Relaxed structures from a DFT study of interstitial P in HfZrO4 (P-1)

They can include metastable forms and reference structures, such as a clean host or a free molecule. Learned potentials proposed many of the starting structures, and made any amorphous part.

A periodic cell (Hf12O48PZr12, charge +5), relaxed in HSE06:
73
Lattice="-6.0065 5.1987 -5.2178 -6.0416 -5.2094 -5.2139 -3.3502 0.0228 10.493" pbc="T T T"
O -8.585 -0.832 -7.07
Zr -10.365 0.076 -6.688
Hf -7.467 -2.385 -6.352
O -9.133 1.856 -6.388
Hf -6.978 2.922 -6.025
O -10.94 -1.314 -5.289
O -6.386 -3.965 -5.167
O -11.292 1.261 -5.107
O -6.214 1.274 -5.126
O -8.088 3.511 -4.476
O -8.128 -1.756 -4.444
Hf -5.015 -2.81 -4.25
Hf -9.848 -2.837 -4.106
Hf -9.856 2.459 -4.1
Zr -12.026 -0.214 -3.663
Zr -6.989 -0.219 -3.691
O -8.642 0.918 -3.492
O -5.355 -1.396 -2.727
O -10.454 -1.349 -2.704
O -5.31 3.836 -2.657
O -5.859 -3.904 -2.522
O -5.771 1.309 -2.489
O -10.919 1.365 -2.485
O -2.523 -1.316 -1.963
O -7.645 -0.869 -1.813
O -7.672 4.29 -1.786
O -12.716 -0.814 -1.736
Zr -9.36 0.197 -1.515
Zr -4.311 0.185 -1.504
Zr -14.414 0.277 -1.497
Hf -6.479 -2.394 -1.067
Hf -6.472 2.781 -1.062
O -8.164 -3.49 -0.751
O -3.075 1.645 -0.836
O -8.194 1.73 -0.766
O -10.001 -1.283 -0.091
O -4.889 -1.267 -0.098
O -10.495 1.23 0.119
O -5.405 1.244 0.135
O -7.193 -1.681 0.84
O -7.196 3.491 0.829
O -12.293 -1.726 0.895
Hf -8.888 -2.778 1.105
Hf -8.888 2.466 1.067
Zr -11.083 -0.295 1.494
Zr -6.041 -0.179 1.557
Zr -0.927 -0.191 1.614
O -7.7 -4.262 1.867
O -7.925 0.884 1.95
O -2.631 0.882 1.856
O -12.846 1.125 1.934
O -9.595 -1.258 2.55
O -4.486 -1.343 2.514
O -10.577 1.766 2.614
P -12.069 2.391 2.605
O -9.447 3.961 2.638
O -10.068 -3.818 2.73
O -4.955 1.35 2.743
O -6.68 -0.847 3.616
Zr -3.355 0.239 3.727
Zr -8.32 0.154 3.822
Hf -5.544 2.828 4.139
Hf -5.528 -2.488 4.162
O -7.326 -3.379 4.524
O -7.287 1.783 4.509
O -9.197 -1.258 5.152
O -4.092 -1.266 5.192
O -4.439 1.293 5.349
O -8.94 4.042 5.315
O -6.239 -1.994 6.42
Hf -7.908 2.364 6.446
Zr -4.982 -0.089 6.789
O -6.789 0.769 7.095

A periodic cell (Hf12O48PZr12, charge +4, net moment 1 μB), relaxed in HSE06:
73
Lattice="-6.0065 5.1987 -5.2178 -6.0416 -5.2094 -5.2139 -3.3502 0.0228 10.493" pbc="T T T"
O -8.528 -0.867 -6.991
Zr -10.262 0.222 -6.723
Hf -7.33 -2.377 -6.281
Hf -7.316 2.807 -6.316
O -9.063 1.759 -6.063
O -10.91 -1.266 -5.328
O -6.232 -3.956 -5.118
O -11.37 1.288 -5.079
O -6.24 1.271 -5.094
O -8.043 -1.726 -4.397
O -8.051 3.479 -4.435
Hf -9.721 2.4 -4.174
Hf -4.809 -2.852 -4.061
Hf -9.755 -2.775 -4.14
Zr -11.942 -0.281 -3.71
Zr -6.858 -0.2 -3.685
O -8.573 0.896 -3.392
O -10.438 -1.35 -2.708
O -5.32 -1.363 -2.704
O -5.35 3.871 -2.701
O -5.864 -3.854 -2.474
O -10.897 1.269 -2.535
O -5.797 1.354 -2.479
O -12.759 -0.844 -1.781
O -2.458 -0.814 -1.767
O -7.713 4.282 -1.812
O -7.623 -0.875 -1.749
Zr -9.286 0.225 -1.543
Zr -4.22 0.234 -1.501
Zr -14.488 0.155 -1.43
Hf -6.439 -2.393 -1.062
Hf -6.46 2.825 -1.1
O -2.998 1.746 -0.81
O -8.195 -3.472 -0.74
O -8.213 1.727 -0.683
O -4.926 -1.211 -0.143
O -10.028 -1.163 -0.049
O -5.324 1.358 0.098
O -10.627 1.46 0.274
O -7.198 3.549 0.814
O -12.298 -1.764 0.89
Hf -9.041 -2.748 1.042
O -7.139 -1.764 1.008
Hf -8.761 2.393 1.237
Zr -0.897 -0.232 1.53
Zr -5.927 -0.021 1.485
Zr -11.203 -0.234 1.663
O -12.92 0.856 1.849
O -2.616 0.88 1.835
O -7.694 0.88 1.876
O -7.622 -4.112 1.971
O -4.57 -1.377 2.381
O -9.556 -1.347 2.572
O -9.489 3.923 2.557
O -10.015 -3.837 2.747
O -4.91 1.377 2.732
Hf -6.421 -2.624 2.809
O -10.01 1.372 2.777
O -6.732 -0.787 3.527
Zr -3.345 0.242 3.665
Zr -8.465 0.249 3.798
Hf -5.584 2.846 4.171
O -7.305 1.811 4.446
O -7.224 -3.39 4.52
P -5.342 -2.399 5.145
O -4.151 -1.352 5.206
O -9.081 -1.263 5.193
O -9.089 3.947 5.177
O -4.463 1.268 5.346
O -6.222 -1.852 6.279
Hf -8.033 2.428 6.367
Zr -5.102 -0.033 6.928
O -6.871 0.849 7.042

A periodic cell (Hf12O48PZr12, charge +3), relaxed in HSE06:
73
Lattice="-6.0065 5.1987 -5.2178 -6.0416 -5.2094 -5.2139 -3.3502 0.0228 10.493" pbc="T T T"
O -8.518 -0.86 -6.997
Zr -10.256 0.22 -6.731
Hf -7.333 -2.384 -6.28
Hf -7.321 2.804 -6.3
O -9.065 1.756 -6.055
O -10.9 -1.261 -5.326
O -6.309 -3.956 -5.079
O -11.37 1.28 -5.101
O -6.241 1.278 -5.077
O -8.06 -1.716 -4.399
O -8.064 3.479 -4.421
Hf -9.744 2.405 -4.164
Hf -4.785 -2.853 -4.092
Hf -9.769 -2.776 -4.135
Zr -11.948 -0.27 -3.707
Zr -6.864 -0.202 -3.681
O -8.572 0.906 -3.385
O -5.315 -1.362 -2.714
O -10.437 -1.346 -2.702
O -5.341 3.869 -2.697
O -10.898 1.265 -2.567
O -5.847 -3.851 -2.48
O -5.789 1.356 -2.475
O -12.758 -0.83 -1.766
O -2.465 -0.819 -1.764
O -7.693 4.306 -1.789
O -7.621 -0.865 -1.74
Zr -9.288 0.246 -1.529
Zr -4.222 0.23 -1.503
Zr -14.522 0.158 -1.421
Hf -6.442 -2.4 -1.063
Hf -6.45 2.827 -1.091
O -8.201 -3.464 -0.75
O -3.016 1.755 -0.819
O -8.191 1.744 -0.702
O -10.02 -1.169 -0.053
O -4.925 -1.22 -0.143
O -5.327 1.346 0.104
O -10.536 1.455 0.292
O -7.17 3.524 0.833
O -12.291 -1.761 0.894
Hf -9.028 -2.767 1.048
O -7.123 -1.791 1.013
Hf -8.764 2.404 1.252
Zr -0.903 -0.226 1.542
Zr -5.943 -0.048 1.495
Zr -11.18 -0.221 1.65
O -12.912 0.849 1.828
O -7.716 0.87 1.847
O -2.624 0.884 1.836
O -7.621 -4.135 1.954
O -4.532 -1.345 2.395
O -9.555 -1.357 2.567
O -9.507 3.897 2.581
O -10.032 -3.851 2.741
O -4.92 1.385 2.731
O -10.015 1.365 2.804
Hf -6.435 -2.632 2.913
O -6.76 -0.739 3.478
Zr -3.361 0.234 3.666
Zr -8.471 0.255 3.793
Hf -5.579 2.857 4.17
O -7.314 1.827 4.438
O -7.448 -3.408 4.463
P -5.237 -2.376 5.044
O -9.098 -1.251 5.192
O -4.042 -1.317 5.25
O -9.097 3.948 5.197
O -4.469 1.266 5.345
O -6.152 -1.89 6.233
Hf -8.026 2.429 6.371
Zr -5.107 -0.074 6.911
O -6.872 0.834 7.031

A periodic cell (Hf12O48PZr12, charge +2, net moment 1 μB), relaxed in HSE06:
73
Lattice="-6.0065 5.1987 -5.2178 -6.0416 -5.2094 -5.2139 -3.3502 0.0228 10.493" pbc="T T T"
O -8.526 -0.838 -7.047
Zr -10.312 0.171 -6.692
Hf -7.405 -2.393 -6.29
Hf -7.445 2.776 -6.309
O -9.15 1.708 -6.049
O -10.928 -1.256 -5.31
O -6.27 -3.902 -5.13
O -6.278 1.246 -5.094
O -11.431 1.265 -5.071
O -8.119 -1.712 -4.404
O -8.167 3.474 -4.411
Hf -9.851 -2.797 -4.096
Hf -4.828 -2.622 -4.087
Hf -9.87 2.403 -4.112
Zr -6.994 -0.169 -3.673
Zr -12.063 -0.197 -3.643
O -8.685 0.895 -3.388
O -5.319 3.907 -2.752
O -10.495 -1.323 -2.669
O -5.391 -1.273 -2.688
O -5.766 -3.808 -2.499
O -5.842 1.39 -2.48
O -10.968 1.377 -2.431
O -12.831 -0.915 -1.777
O -7.682 -0.857 -1.768
O -2.556 -0.857 -1.808
O -7.626 4.353 -1.814
Zr -14.709 0.104 -1.551
Zr -9.374 0.24 -1.472
Zr -4.259 0.255 -1.486
Hf -6.474 2.837 -1.07
Hf -6.489 -2.365 -1.046
O -8.188 -3.473 -0.753
O -8.179 1.762 -0.772
O -3.076 1.763 -0.787
O -4.923 -1.251 -0.093
O -10.006 -1.262 -0.037
O -5.379 1.295 0.148
P -12.996 0.214 0.191
O -10.438 1.312 0.189
O -7.215 -1.723 0.847
O -7.202 3.519 0.822
O -12.36 -1.676 0.896
Hf -8.92 -2.837 1.13
Hf -8.886 2.415 1.127
Zr -6.037 -0.201 1.547
Zr -0.939 -0.218 1.495
Zr -10.909 -0.227 1.65
O -12.87 0.877 1.695
O -2.605 0.916 1.821
O -7.791 -4.321 1.905
O -7.748 0.891 1.87
O -4.446 -1.313 2.523
O -9.64 3.852 2.518
O -9.501 -1.379 2.596
O -10.156 -3.843 2.757
O -10.037 1.337 2.801
O -4.921 1.368 2.759
O -6.753 -0.881 3.476
Zr -3.329 0.255 3.718
Zr -8.429 0.258 3.793
Hf -5.481 -2.3 4.166
Hf -5.536 2.81 4.176
O -7.275 1.757 4.5
O -7.151 -3.56 4.562
O -4.005 -1.221 5.144
O -9.281 3.863 5.134
O -9.146 -1.248 5.183
O -4.483 1.301 5.365
O -6.374 -1.702 6.068
Hf -8.099 2.403 6.37
Zr -5.212 -0.172 6.766
O -6.904 0.914 7.081

A periodic cell (Hf12O48PZr12, charge +1), relaxed in HSE06:
73
Lattice="-6.0065 5.1987 -5.2178 -6.0416 -5.2094 -5.2139 -3.3502 0.0228 10.493" pbc="T T T"
O -8.532 -0.816 -7.029
Zr -10.305 0.182 -6.703
Hf -7.408 -2.378 -6.31
Hf -7.434 2.77 -6.309
O -9.155 1.722 -6.041
O -10.919 -1.25 -5.312
O -6.288 -3.903 -5.123
O -6.29 1.236 -5.101
O -11.434 1.272 -5.069
O -8.121 -1.709 -4.406
O -8.17 3.473 -4.405
Hf -9.852 -2.788 -4.095
Hf -4.823 -2.66 -4.093
Hf -9.865 2.401 -4.11
Zr -6.985 -0.173 -3.674
Zr -12.075 -0.19 -3.645
O -8.682 0.896 -3.387
O -10.506 -1.313 -2.67
O -5.394 -1.296 -2.689
O -5.322 3.9 -2.749
O -5.802 -3.817 -2.493
O -5.835 1.384 -2.475
O -10.965 1.382 -2.425
O -12.863 -0.937 -1.805
O -7.681 -0.858 -1.769
O -2.55 -0.863 -1.796
O -7.628 4.352 -1.816
Zr -14.699 0.113 -1.519
Zr -9.372 0.25 -1.462
Zr -4.254 0.246 -1.487
Hf -6.463 2.843 -1.076
Hf -6.495 -2.363 -1.042
O -8.191 -3.466 -0.751
O -8.148 1.756 -0.776
O -3.085 1.773 -0.803
O -4.926 -1.249 -0.089
O -9.994 -1.258 -0.05
P -12.884 0.242 0.124
O -5.374 1.299 0.156
O -10.38 1.365 0.188
O -7.195 3.535 0.803
O -7.22 -1.715 0.853
O -12.297 -1.874 0.987
Hf -8.939 -2.825 1.146
Hf -8.872 2.424 1.137
Zr -0.936 -0.22 1.494
Zr -10.992 -0.206 1.595
Zr -6.04 -0.196 1.553
O -12.905 0.9 1.728
O -2.613 0.919 1.815
O -7.796 -4.31 1.903
O -7.738 0.902 1.871
O -4.447 -1.31 2.524
O -9.639 3.85 2.524
O -9.518 -1.373 2.588
O -10.17 -3.836 2.759
O -10.04 1.343 2.795
O -4.919 1.378 2.771
O -6.751 -0.872 3.475
Zr -3.325 0.266 3.721
Zr -8.457 0.245 3.781
Hf -5.478 -2.291 4.174
Hf -5.552 2.816 4.211
O -7.171 -3.519 4.52
O -7.296 1.753 4.479
O -3.998 -1.204 5.144
O -9.287 3.861 5.145
O -9.147 -1.255 5.18
O -4.475 1.294 5.364
O -6.36 -1.716 6.07
Hf -8.059 2.399 6.368
Zr -5.205 -0.176 6.773
O -6.939 0.836 7.069

A periodic cell (Hf12O48PZr12, net moment 1 μB), relaxed in HSE06:
73
Lattice="-6.0065 5.1987 -5.2178 -6.0416 -5.2094 -5.2139 -3.3502 0.0228 10.493" pbc="T T T"
O -8.563 -0.8 -7.07
Zr -10.288 0.233 -6.656
Hf -7.432 -2.385 -6.35
Hf -7.36 2.811 -6.295
O -9.069 1.7 -5.954
O -10.934 -1.24 -5.297
O -6.444 -3.847 -5.166
O -11.399 1.279 -5.064
O -6.262 1.274 -5.085
O -8.16 -1.684 -4.443
O -8.101 3.507 -4.41
Hf -9.841 -2.808 -4.105
Hf -9.823 2.415 -4.104
Zr -6.977 -0.181 -3.687
Zr -12.058 -0.217 -3.638
O -8.66 0.913 -3.367
O -10.483 -1.332 -2.685
O -5.413 -1.333 -2.724
O -5.335 3.79 -2.678
O -5.804 -3.855 -2.481
O -5.837 1.324 -2.467
O -10.971 1.363 -2.453
O -7.691 -0.872 -1.783
O -2.543 -0.904 -1.816
O -7.618 4.344 -1.803
O -12.804 -0.878 -1.732
Zr -9.391 0.243 -1.479
Zr -4.252 0.204 -1.508
Hf -6.5 -2.374 -1.067
Hf -6.461 2.816 -1.067
O -8.188 -3.476 -0.778
O -8.188 1.751 -0.78
O -3.121 1.777 -0.848
O -10.008 -1.254 -0.069
O -4.917 -1.266 -0.109
O -5.375 1.287 0.144
O -10.489 1.298 0.153
O -7.222 -1.732 0.833
O -7.196 3.489 0.833
P -13.302 0.131 0.914
O -12.154 -2.085 0.976
Hf -8.948 -2.839 1.115
Hf -8.917 2.427 1.115
Zr -6.047 -0.196 1.531
Zr -0.849 -0.189 1.51
Zr -10.993 -0.203 1.588
O -7.781 -4.339 1.847
O -7.767 0.88 1.812
O -2.594 0.908 1.807
O -12.686 1.295 1.954
O -4.455 -1.322 2.511
O -9.589 3.877 2.53
O -9.538 -1.377 2.565
O -10.121 -3.852 2.733
O -4.917 1.366 2.747
O -10.014 1.357 2.787
O -6.733 -0.794 3.429
Zr -8.532 -4.936 3.742
Zr -3.333 0.223 3.701
Zr -8.46 0.25 3.752
Hf -5.597 -2.338 4.146
Hf -5.565 2.8 4.199
O -7.417 -3.262 4.328
O -7.312 1.758 4.447
O -4.01 -1.273 5.129
O -9.211 -1.199 5.148
O -9.155 3.919 5.132
O -4.431 1.228 5.328
O -6.392 -1.631 5.982
Hf -8.182 -2.644 6.274
Hf -8.006 2.34 6.392
Zr -5.15 -0.216 6.763
O -6.935 0.772 7.065

A periodic cell (Hf12O48PZr12, charge -1), relaxed in HSE06:
73
Lattice="-6.0065 5.1987 -5.2178 -6.0416 -5.2094 -5.2139 -3.3502 0.0228 10.493" pbc="T T T"
O -8.545 -0.81 -7.057
Zr -10.278 0.215 -6.767
Hf -7.411 -2.395 -6.354
Hf -7.356 2.813 -6.281
O -9.048 1.687 -5.941
O -10.937 -1.247 -5.307
O -6.439 -3.837 -5.167
O -11.4 1.284 -5.082
O -6.251 1.285 -5.076
O -8.15 -1.694 -4.442
O -8.094 3.515 -4.415
Hf -9.832 -2.804 -4.116
Hf -9.814 2.397 -4.124
Zr -12.047 -0.217 -3.674
Zr -6.967 -0.193 -3.683
O -8.646 0.914 -3.359
O -10.468 -1.332 -2.701
O -5.4 -1.348 -2.734
O -5.439 3.658 -2.627
O -5.876 -3.836 -2.455
O -5.843 1.253 -2.45
O -10.967 1.36 -2.471
O -7.694 -0.88 -1.784
O -2.543 -0.918 -1.827
O -7.637 4.346 -1.771
O -12.764 -0.865 -1.743
Zr -9.403 0.234 -1.487
Zr -4.248 0.195 -1.511
Zr -14.459 0.285 -1.43
Hf -6.497 -2.38 -1.065
Hf -6.476 2.784 -1.044
O -3.111 1.771 -0.853
O -8.204 -3.459 -0.773
O -8.213 1.735 -0.772
O -10.017 -1.251 -0.076
O -4.915 -1.266 -0.111
O -10.526 1.298 0.141
O -5.369 1.281 0.143
O -7.221 -1.733 0.848
O -7.202 3.47 0.851
O -12.14 -2.084 0.954
Hf -8.947 -2.838 1.127
P -13.437 0.135 1.088
Hf -8.94 2.418 1.123
Zr -6.042 -0.196 1.529
Zr -0.819 -0.185 1.544
Zr -11.075 -0.211 1.562
O -7.772 -4.349 1.83
O -7.768 0.88 1.8
O -2.594 0.905 1.808
O -12.662 1.402 1.991
O -9.556 -1.363 2.547
O -4.455 -1.326 2.507
O -9.578 3.869 2.548
O -10.099 -3.855 2.739
O -4.917 1.37 2.739
O -10.019 1.353 2.782
O -6.718 -0.756 3.421
Zr -3.327 0.227 3.7
Zr -8.469 0.253 3.734
Hf -5.594 -2.324 4.127
O -7.439 -3.179 4.248
Hf -5.563 2.797 4.189
O -7.321 1.769 4.436
O -3.996 -1.275 5.134
O -9.212 -1.182 5.135
O -9.111 3.935 5.167
O -4.43 1.224 5.331
O -6.386 -1.578 5.939
Hf -8.146 -2.644 6.244
Hf -8.004 2.337 6.4
Zr -5.124 -0.215 6.772
O -6.911 0.79 7.074

A periodic cell (Hf12O48PZr12, charge -2, net moment 1 μB), relaxed in HSE06:
73
Lattice="-6.0065 5.1987 -5.2178 -6.0416 -5.2094 -5.2139 -3.3502 0.0228 10.493" pbc="T T T"
O -8.526 -0.825 -7.03
Zr -10.255 0.236 -6.838
Hf -7.372 -2.39 -6.338
Hf -7.448 2.777 -6.333
O -9.063 1.621 -5.85
O -10.937 -1.248 -5.312
O -6.421 -3.858 -5.156
O -11.433 1.29 -5.082
O -6.238 1.279 -5.078
O -8.136 -1.695 -4.428
O -8.16 3.51 -4.415
Hf -9.83 -2.788 -4.129
Hf -9.835 2.375 -4.098
Zr -12.052 -0.213 -3.686
Zr -6.926 -0.198 -3.686
O -8.627 0.913 -3.335
O -5.384 -1.36 -2.726
O -10.46 -1.322 -2.704
O -5.469 3.691 -2.636
O -5.898 -3.845 -2.47
O -10.969 1.352 -2.466
O -5.847 1.275 -2.447
O -12.775 -0.89 -1.776
O -7.675 -0.874 -1.776
O -2.57 -0.901 -1.842
O -7.663 4.337 -1.783
Zr -9.382 0.238 -1.483
Zr -4.261 0.216 -1.521
Zr -14.485 0.242 -1.437
Hf -6.491 -2.386 -1.067
Hf -6.473 2.8 -1.05
O -8.213 -3.449 -0.78
O -8.199 1.736 -0.764
O -3.097 1.773 -0.847
O -4.922 -1.26 -0.111
O -9.989 -1.232 -0.081
O -10.512 1.32 0.144
O -5.37 1.288 0.141
O -7.211 3.486 0.836
O -7.223 -1.732 0.856
O -12.044 -2.104 0.973
P -13.426 -0.033 0.995
Hf -8.959 -2.824 1.135
Hf -8.937 2.422 1.121
Zr -6.045 -0.193 1.527
Zr -0.861 -0.206 1.502
Zr -11.087 -0.158 1.596
O -7.781 -4.347 1.824
O -7.754 0.893 1.809
O -2.609 0.902 1.795
O -12.559 1.539 2.192
O -4.474 -1.325 2.512
O -9.61 3.872 2.499
O -9.53 -1.359 2.571
O -10.103 -3.854 2.742
O -4.916 1.383 2.737
O -9.982 1.35 2.795
O -6.716 -0.751 3.429
Zr -3.333 0.23 3.697
Zr -8.462 0.25 3.766
Hf -5.605 -2.329 4.132
Hf -5.534 2.817 4.187
O -7.432 -3.221 4.263
O -7.305 1.804 4.436
O -4 -1.27 5.115
O -9.294 3.904 5.076
O -9.181 -1.204 5.157
O -4.423 1.221 5.322
O -6.386 -1.575 5.929
Hf -8.075 -2.749 6.3
Hf -7.981 2.418 6.36
Zr -5.145 -0.201 6.755
O -6.924 0.827 7.063

A periodic cell (Hf12O48PZr12, charge -3), relaxed in HSE06:
73
Lattice="-6.0065 5.1987 -5.2178 -6.0416 -5.2094 -5.2139 -3.3502 0.0228 10.493" pbc="T T T"
O -8.606 -0.894 -7.06
Zr -10.29 0.215 -6.744
Hf -7.611 -2.527 -6.403
Hf -7.323 2.796 -6.322
O -9.111 1.759 -6.049
O -10.947 -1.281 -5.326
O -6.407 1.305 -5.15
O -6.239 -3.964 -5.075
O -11.386 1.272 -5.064
O -8.24 -1.716 -4.432
O -8.114 3.51 -4.427
Hf -9.797 2.403 -4.13
Zr -6.897 -0.267 -3.761
Zr -12.067 -0.214 -3.685
O -8.623 0.881 -3.422
O -10.512 -1.349 -2.697
O -5.352 3.818 -2.72
O -5.498 -1.516 -2.617
O -5.873 1.332 -2.46
O -10.924 1.362 -2.475
O -5.879 -3.945 -2.423
O -7.702 -0.917 -1.805
O -2.506 -0.862 -1.821
O -12.737 -0.773 -1.772
O -7.649 4.298 -1.769
Zr -4.225 0.233 -1.639
Zr -9.347 0.202 -1.52
Zr -14.481 0.226 -1.422
Hf -6.462 2.797 -1.065
Hf -6.489 -2.418 -1.044
O -8.185 1.728 -0.772
O -8.206 -3.497 -0.728
O -3.023 1.457 -0.482
O -10.026 -1.298 -0.122
O -4.918 -1.257 -0.089
O -10.429 1.189 0.1
O -5.429 1.291 0.157
O -12.395 -1.611 0.722
O -7.24 -1.721 0.829
O -7.206 3.458 0.867
Hf -8.957 -2.803 1.132
Hf -8.946 2.368 1.147
Hf -3.821 2.338 1.163
Zr -11.181 -0.203 1.532
Zr -6.038 -0.227 1.534
Zr -0.867 -0.212 1.535
O -7.746 -4.313 1.829
O -12.952 0.842 1.845
O -7.768 0.84 1.832
O -2.569 0.922 1.951
O -9.651 -1.343 2.451
O -4.424 -1.33 2.515
O -9.505 3.838 2.583
O -10.085 1.334 2.747
O -9.962 -3.889 2.799
O -4.942 1.328 2.771
O -6.751 -0.928 3.416
Zr -8.493 0.172 3.788
Zr -3.338 0.224 3.75
Hf -5.595 2.852 4.135
Hf -5.522 -2.396 4.192
O -7.406 1.934 4.28
O -7.295 -3.403 4.436
O -9.443 -1.379 4.988
O -3.934 -1.238 5.137
O -9.135 3.954 5.172
O -4.496 1.314 5.379
O -5.922 -2.134 6.204
P -7.458 -0.144 6.153
Hf -7.98 -2.716 6.309
Hf -7.965 2.352 6.344
Zr -5.106 -0.155 6.83
O -6.422 1.687 7.648

A periodic cell (Hf12O48PZr12, net moment 1 μB), relaxed in HSE06:
73
Lattice="-6.0065 5.1987 -5.2178 -6.0416 -5.2094 -5.2139 -3.3502 0.0228 10.493" pbc="T T T"
O -8.578 -0.884 -7.047
Zr -10.28 0.247 -6.704
Hf -7.381 -2.385 -6.303
Hf -7.461 2.745 -6.314
O -9.061 1.608 -5.821
O -10.927 -1.262 -5.31
O -6.3 -3.92 -5.139
O -6.28 1.223 -5.077
O -11.426 1.282 -5.067
O -8.143 -1.689 -4.418
O -8.178 3.502 -4.413
Hf -9.85 -2.791 -4.101
Hf -4.751 -2.769 -4.073
Hf -9.847 2.375 -4.059
Zr -12.08 -0.233 -3.673
Zr -6.962 -0.209 -3.668
O -8.642 0.912 -3.303
O -5.32 3.896 -2.764
O -10.508 -1.301 -2.668
O -5.384 -1.336 -2.697
O -5.83 -3.859 -2.496
O -5.829 1.36 -2.472
O -10.975 1.362 -2.408
O -7.646 4.329 -1.862
O -7.685 -0.887 -1.77
O -2.584 -0.913 -1.82
Zr -14.704 0.078 -1.596
Zr -4.253 0.239 -1.482
Zr -9.371 0.246 -1.432
Hf -6.455 2.855 -1.106
Hf -6.489 -2.372 -1.044
O -8.125 1.725 -0.753
O -3.059 1.734 -0.776
O -8.186 -3.473 -0.74
O -4.921 -1.263 -0.088
O -10.027 -1.247 -0.042
P -12.886 0.214 -0.026
O -5.37 1.298 0.152
O -10.377 1.396 0.213
O -7.248 3.6 0.678
O -7.239 -1.694 0.83
O -12.355 -1.797 0.905
Hf -8.965 -2.793 1.143
Hf -8.847 2.426 1.142
Zr -6.034 -0.201 1.545
Zr -0.919 -0.221 1.47
Zr -11.1 -0.121 1.647
O -2.598 0.933 1.819
O -7.779 -4.292 1.898
O -7.696 0.935 1.884
O -12.677 1.275 2.172
O -4.444 -1.304 2.529
O -9.688 3.853 2.477
O -9.555 -1.343 2.579
O -10.165 -3.829 2.746
O -9.983 1.339 2.83
O -4.908 1.377 2.765
O -6.955 4.004 3.184
O -6.764 -0.898 3.416
Zr -3.317 0.273 3.715
Zr -8.455 0.218 3.794
Hf -5.483 -2.279 4.166
Hf -5.576 2.824 4.185
O -7.211 -3.459 4.493
O -7.254 1.661 4.538
O -3.997 -1.19 5.12
O -9.287 3.836 5.101
O -9.147 -1.274 5.184
O -4.478 1.308 5.363
O -6.392 -1.623 5.987
Hf -8.074 2.386 6.363
Zr -5.217 -0.176 6.742
O -6.907 0.891 7.119

A periodic cell (Hf12O48PZr12, charge +5), relaxed in DD-RSH-CAM:
73
Lattice="-6.0065 5.1987 -5.2178 -6.0416 -5.2094 -5.2139 -3.3502 0.0228 10.493" pbc="T T T"
O -8.604 -0.86 -7.095
Zr -10.364 0.071 -6.691
O -9.115 1.839 -6.393
Hf -7.468 -2.386 -6.348
Hf -6.996 2.922 -6.031
O -10.955 -1.314 -5.294
O -6.374 -3.96 -5.162
O -11.275 1.262 -5.103
O -6.209 1.282 -5.128
O -8.143 -1.73 -4.467
O -8.097 3.53 -4.492
Hf -5.004 -2.811 -4.241
Hf -9.845 -2.835 -4.104
Hf -9.852 2.462 -4.098
Zr -12.032 -0.215 -3.662
Zr -6.992 -0.22 -3.694
O -8.626 0.936 -3.471
O -5.372 -1.389 -2.732
O -10.469 -1.346 -2.71
O -5.325 3.841 -2.66
O -5.851 -3.91 -2.516
O -5.759 1.312 -2.483
O -10.907 1.36 -2.475
O -2.533 -1.338 -1.981
O -7.662 -0.886 -1.839
O -12.736 -0.843 -1.761
O -7.689 4.27 -1.811
Zr -9.357 0.195 -1.514
Zr -4.312 0.192 -1.505
Zr -14.41 0.274 -1.498
Hf -6.483 -2.392 -1.073
Hf -6.479 2.785 -1.061
O -3.067 1.636 -0.814
O -8.149 -3.505 -0.73
O -8.183 1.708 -0.746
O -10.015 -1.285 -0.092
O -4.898 -1.268 -0.107
O -10.483 1.228 0.122
O -5.393 1.244 0.14
O -7.204 -1.657 0.816
O -7.215 3.516 0.805
O -12.306 -1.71 0.872
Hf -8.881 -2.779 1.104
Hf -8.888 2.468 1.064
Zr -11.087 -0.298 1.495
Zr -6.042 -0.178 1.554
Zr -0.93 -0.183 1.617
O -7.682 -4.238 1.893
O -2.616 0.908 1.879
O -7.92 0.905 1.977
O -12.842 1.142 1.957
O -9.607 -1.254 2.545
O -4.498 -1.339 2.503
O -10.585 1.778 2.606
P -12.06 2.389 2.605
O -9.458 3.976 2.635
O -10.054 -3.817 2.735
O -4.942 1.345 2.752
O -6.695 -0.873 3.592
Zr -3.346 0.241 3.728
Zr -8.312 0.147 3.828
Hf -5.546 2.827 4.139
Hf -5.531 -2.495 4.165
O -7.314 -3.402 4.547
O -7.261 1.747 4.537
O -9.195 -1.265 5.15
O -4.102 -1.271 5.186
O -8.956 4.036 5.31
O -4.421 1.291 5.356
O -6.231 -1.995 6.426
Hf -7.908 2.366 6.443
Zr -4.979 -0.085 6.791
O -6.772 0.79 7.124
